Relaxed crystal structures

Ba5Ir2 (C2/c), relaxed in r2SCAN:
{"group": "C2/c", "cell": {"a": 17.604, "b": 7.409, "c": 8.203, "beta": 94.04}, "sites": [["Ba", "4e", 0, 0.0479, 0.25], ["Ba", "8f", 0.0888, 0.4035, 0.9087], ["Ba", "8f", 0.2128, 0.0725, 0.3352], ["Ir", "8f", 0.1088, 0.2255, 0.5768]]}

Ba4Ir3O10 (Cmce), relaxed in r2SCAN:
{"group": "Cmce", "cell": {"a": 5.775, "b": 13.263, "c": 13.263}, "sites": [["Ba", "8f", 0, 0.0392, 0.3606], ["Ba", "8f", 0, 0.2425, 0.1197], ["Ir", "4a", 0, 0, 0], ["Ir", "8f", 0, 0.121, 0.8514], ["O", "8e", 0.25, 0.3925, 0.25], ["O", "8f", 0, 0.0393, 0.1484], ["O", "8f", 0, 0.2309, 0.339], ["O", "16g", 0.2292, 0.1125, 0.9671]]}

Ba8IrO2 (C2/m), relaxed in r2SCAN:
{"group": "C2/m", "cell": {"a": 14.362, "b": 10.404, "c": 7.355, "beta": 90.98}, "sites": [["Ba", "4i", 0.1655, 0, 0.2947], ["Ba", "4i", 0.3598, 0, 0.7229], ["Ba", "8j", 0.1077, 0.1872, 0.7766], ["Ir", "2a", 0, 0, 0], ["O", "4i", 0.1975, 0, 0.6379]]}

Ba6Ir (Pnma), relaxed in r2SCAN:
{"group": "Pnma", "cell": {"a": 14.967, "b": 13.767, "c": 7.959}, "sites": [["Ba", "4c", 0.0012, 0.25, 0.2156], ["Ba", "4c", 0.2442, 0.25, 0.6049], ["Ba", "8d", 0.0099, 0.0934, 0.7449], ["Ba", "8d", 0.2385, 0.094, 0.073], ["Ir", "4c", 0.1197, 0.25, 0.9104]]}
